Relaxed structures: P-6m2 TaN(10-11) on I-42d ZnSiAs2(110)

8 cells of TaN(10-11) on 2 of ZnSiAs2(110), with [11-2-3] along [1-10]; the film is strained by −0.4% and −3.8% in the plane and +1.3% along its normal. The learned potential PET-MAD placed the film on the substrate, for up to three pairs of terminations. DFT then relaxed up to 6 Å on each side of the interface, with the rest of the substrate held and the rest of the film rigid, and the same atoms of each slab alone.

The interface (48 As, 56 N, 24 Si, 56 Ta and 24 Zn atoms), relaxed in r2SCAN+rVV10:
208
Lattice="4.6433 6.4012 0 -8.8246 6.4012 0 0 0 50.4" pbc="T T F"
As -5.364 3.942 7.148
As 1.37 3.942 7.148
As -3.099 6.998 7.453
As 3.635 6.998 7.453
Zn -0.705 3.013 7.947
Zn -2.796 9.414 7.947
Si -5.171 6.024 7.97
Si 1.563 6.024 7.97
Zn -4.47 3.272 9.392
Zn 2.264 3.272 9.392
As -6.554 7.196 9.444
As 0.18 7.195 9.444
Si -8.789 6.389 9.48
Si -2.055 6.389 9.48
As -2.142 4.024 9.585
As -4.233 10.425 9.585
As -1.049 0.818 11.438
As -3.14 7.219 11.438
Si -1.048 3.183 11.499
As 1.19 3.961 11.515
Zn -5.44 6.41 11.502
Zn 1.294 6.41 11.502
Si -3.139 9.584 11.499
As -0.901 10.363 11.515
As -2.178 3.96 13.412
As -4.268 10.362 13.412
Zn 0 0 13.462
Si -4.412 3.201 13.462
Si 2.322 3.201 13.462
Zn -2.091 6.401 13.462
As -6.531 7.242 13.511
As 0.202 7.242 13.511
Zn -1.045 3.201 15.439
As -5.486 4.041 15.389
As 1.248 4.041 15.389
Si -5.458 6.401 15.439
Si 1.276 6.401 15.439
Zn -3.136 9.602 15.439
As -3.223 7.161 15.488
As 3.511 7.161 15.488
Si 0 0 17.416
Zn -4.412 3.201 17.416
Zn 2.322 3.201 17.416
Si -2.091 6.401 17.416
As -6.59 7.161 17.366
As 0.144 7.161 17.366
As -2.119 4.041 17.465
As -4.21 10.442 17.465
As -1.074 0.841 19.343
As -3.164 7.242 19.343
Si -1.045 3.201 19.393
As 1.189 3.96 19.442
Zn -5.458 6.401 19.393
Zn 1.276 6.401 19.393
Si -3.136 9.602 19.393
As -0.901 10.362 19.442
As -2.178 3.96 21.32
As -4.268 10.362 21.32
Zn 0 0 21.369
Si -4.412 3.201 21.369
Si 2.322 3.201 21.369
Zn -2.091 6.401 21.369
As -6.531 7.242 21.419
As 0.202 7.242 21.419
Zn -1.045 3.201 23.346
As -5.486 4.041 23.297
As 1.248 4.041 23.297
Si -5.458 6.401 23.346
Si 1.276 6.401 23.346
Zn -3.136 9.602 23.346
As -3.223 7.161 23.396
As 3.511 7.161 23.396
As -6.607 7.209 25.249
Zn 2.342 3.232 25.347
As -2.117 4.039 25.344
Si -2.084 6.397 25.304
As 0.16 7.129 25.276
Zn 0.276 9.554 25.256
Si -0.01 0.032 25.351
As -4.195 10.48 25.422
As -5.465 4.025 27.193
Zn 1.36 6.334 27.228
As -3.178 7.288 27.168
As -0.993 0.865 27.349
Si -0.991 3.296 27.261
Zn -5.521 6.436 27.259
Si -3.044 9.636 27.319
As 1.24 3.858 27.472
Si -4.329 3.545 29.194
As -1.978 4.221 29.208
As 0.456 7.543 29.237
Zn 3.389 5.736 29.321
Zn -2.111 7.111 29.317
As -6.026 7.074 29.524
As -3.615 10.162 29.547
Si 1.603 2.828 29.635
Ta -6.365 4.832 31.374
Ta -4.037 8.012 31.366
Ta -5.667 10.466 31.412
Ta -0.786 3.205 31.452
Ta -2.446 5.639 31.53
Ta 1.526 6.41 31.481
Ta -7.962 7.261 31.479
Ta -0.156 8.798 31.509
N -1.34 1.184 31.893
N -3.009 3.535 31.939
N 0.966 4.386 31.933
N -4.583 5.956 31.93
N -2.255 9.168 31.95
N -3.852 11.614 31.94
N -0.683 6.733 31.978
N -6.206 8.408 31.984
Ta -2.564 2.112 33.428
Ta 1.396 2.924 33.432
Ta -4.202 4.498 33.439
Ta -0.243 5.306 33.447
Ta 3.72 6.114 33.418
Ta -5.798 6.909 33.413
Ta -3.482 10.115 33.406
Ta -1.882 7.707 33.455
N -7.959 7.255 33.744
N -0.768 3.246 33.76
N -6.335 4.854 33.762
N -2.407 5.641 33.77
N 1.557 6.449 33.756
N -4.017 8.06 33.766
N -0.078 8.842 33.78
N -5.631 10.46 33.774
Ta -0.375 1.786 35.365
Ta -2.007 4.181 35.372
Ta 1.952 4.987 35.368
Ta -7.571 5.786 35.36
Ta -3.638 6.588 35.373
Ta 0.317 7.386 35.372
Ta -5.25 8.991 35.362
Ta -1.314 9.791 35.372
N -2.523 2.121 35.693
N 1.423 2.925 35.689
N -4.154 4.523 35.696
N -0.205 5.322 35.695
N 3.748 6.127 35.688
N -5.779 6.928 35.688
N -1.834 7.724 35.699
N -3.454 10.13 35.691
Ta -3.768 3.058 37.298
Ta 0.18 3.858 37.298
Ta -5.394 5.458 37.298
Ta -1.446 6.258 37.298
Ta 2.501 7.058 37.298
Ta -7.019 7.859 37.298
Ta -3.072 8.659 37.298
Ta -4.698 11.059 37.298
N -0.343 1.798 37.621
N -1.969 4.199 37.621
N 1.979 4.999 37.621
N -7.542 5.799 37.621
N -3.595 6.599 37.621
N 0.353 7.399 37.621
N -5.22 8.999 37.621
N -1.273 9.8 37.621
Ta 0.042 0.333 39.22
Ta -1.584 2.733 39.22
Ta 2.364 3.533 39.22
Ta -3.21 5.134 39.22
Ta 0.738 5.934 39.22
Ta -4.835 7.534 39.22
Ta -0.888 8.334 39.22
Ta -2.514 10.735 39.22
N -3.726 3.078 39.512
N 0.222 3.878 39.512
N -5.351 5.478 39.512
N -1.404 6.278 39.512
N 2.543 7.078 39.512
N -6.977 7.879 39.512
N -3.03 8.679 39.512
N -4.655 11.079 39.512
Ta 0.603 2.412 41.147
Ta -4.97 4.012 41.147
Ta -1.022 4.812 41.147
Ta 2.925 5.612 41.147
Ta -6.596 6.412 41.147
Ta -2.648 7.213 41.147
Ta 1.299 8.013 41.147
Ta -4.274 9.613 41.147
N 0.077 0.351 41.448
N -1.548 2.752 41.448
N 2.399 3.552 41.448
N -3.174 5.152 41.448
N 0.773 5.952 41.448
N -4.8 7.553 41.448
N -0.852 8.353 41.448
N -2.478 10.753 41.448
Ta -1.201 1.271 43.055
Ta -2.827 3.672 43.055
Ta 1.12 4.472 43.055
Ta -4.453 6.072 43.055
Ta -0.505 6.872 43.055
Ta -6.079 8.473 43.055
Ta -2.131 9.273 43.055
Ta -3.757 11.673 43.055
N 0.683 2.451 43.304
N -4.89 4.051 43.304
N -0.943 4.851 43.304
N 3.005 5.652 43.304
N -6.516 6.452 43.304
N -2.568 7.252 43.304
N 1.379 8.052 43.304
N -4.194 9.652 43.304

The strained slab of P-6m2 TaN(10-11) alone (56 N and 56 Ta atoms), relaxed in r2SCAN+rVV10:
112
Lattice="4.6433 6.4012 0 -8.8246 6.4012 0 0 0 25.6" pbc="T T F"
Ta -0.731 3.263 6.87
Ta -6.303 4.864 6.87
Ta -2.356 5.664 6.87
Ta 1.591 6.464 6.87
Ta -7.929 7.264 6.87
Ta -3.982 8.064 6.87
Ta -0.035 8.864 6.87
Ta -5.608 10.465 6.87
N -1.311 1.186 7.258
N -2.937 3.586 7.258
N 1.011 4.386 7.258
N -4.562 5.987 7.258
N -0.615 6.787 7.258
N -6.188 8.387 7.258
N -2.241 9.187 7.258
N -3.867 11.588 7.258
Ta -2.521 2.131 8.797
Ta 1.427 2.931 8.796
Ta -4.147 4.532 8.797
Ta -0.199 5.332 8.797
Ta 3.748 6.132 8.797
Ta -5.772 6.932 8.797
Ta -1.825 7.732 8.797
Ta -3.451 10.133 8.796
N -0.726 3.267 9.106
N -6.299 4.867 9.106
N -2.351 5.667 9.106
N 1.596 6.467 9.106
N -7.924 7.268 9.106
N -3.977 8.068 9.106
N -0.03 8.868 9.106
N -5.603 10.468 9.106
Ta -0.33 1.806 10.73
Ta -1.956 4.206 10.73
Ta 1.991 5.006 10.73
Ta -7.529 5.806 10.73
Ta -3.582 6.606 10.73
Ta 0.366 7.407 10.73
Ta -5.208 9.007 10.73
Ta -1.26 9.807 10.73
N -2.481 2.143 11.051
N 1.466 2.943 11.051
N -4.107 4.543 11.051
N -0.16 5.343 11.051
N 3.788 6.143 11.051
N -5.733 6.944 11.051
N -1.786 7.744 11.051
N -3.411 10.144 11.051
Ta -3.722 3.075 12.66
Ta 0.225 3.875 12.66
Ta -5.348 5.475 12.66
Ta -1.401 6.275 12.66
Ta 2.547 7.075 12.66
Ta -6.974 7.876 12.66
Ta -3.026 8.676 12.66
Ta -4.652 11.076 12.66
N -0.297 1.815 12.983
N -1.923 4.216 12.983
N 2.024 5.016 12.983
N -7.496 5.816 12.983
N -3.549 6.616 12.983
N 0.398 7.416 12.983
N -5.175 9.016 12.983
N -1.227 9.817 12.983
Ta 0.087 0.35 14.582
Ta -1.538 2.751 14.582
Ta 2.409 3.551 14.582
Ta -3.164 5.151 14.582
Ta 0.783 5.951 14.582
Ta -4.79 7.551 14.582
Ta -0.842 8.351 14.582
Ta -2.468 10.752 14.582
N -3.68 3.095 14.874
N 0.267 3.895 14.874
N -5.306 5.495 14.874
N -1.358 6.295 14.874
N 2.589 7.096 14.874
N -6.931 7.896 14.874
N -2.984 8.696 14.874
N -4.61 11.096 14.874
Ta 0.649 2.429 16.509
Ta -4.924 4.029 16.509
Ta -0.977 4.829 16.509
Ta 2.97 5.629 16.509
Ta -6.55 6.43 16.509
Ta -2.603 7.23 16.509
Ta 1.345 8.03 16.509
Ta -4.228 9.63 16.509
N 0.123 0.368 16.81
N -1.503 2.769 16.81
N 2.445 3.569 16.81
N -3.128 5.169 16.81
N 0.819 5.969 16.81
N -4.754 7.57 16.81
N -0.807 8.37 16.81
N -2.433 10.77 16.81
Ta -1.156 1.288 18.418
Ta -2.781 3.689 18.418
Ta 1.166 4.489 18.418
Ta -4.407 6.089 18.418
Ta -0.46 6.889 18.418
Ta -6.033 8.49 18.418
Ta -2.086 9.29 18.418
Ta -3.711 11.69 18.418
N 0.729 2.468 18.666
N -4.844 4.069 18.666
N -0.897 4.869 18.666
N 3.05 5.669 18.666
N -6.47 6.469 18.666
N -2.523 7.269 18.666
N 1.425 8.069 18.666
N -4.148 9.669 18.666
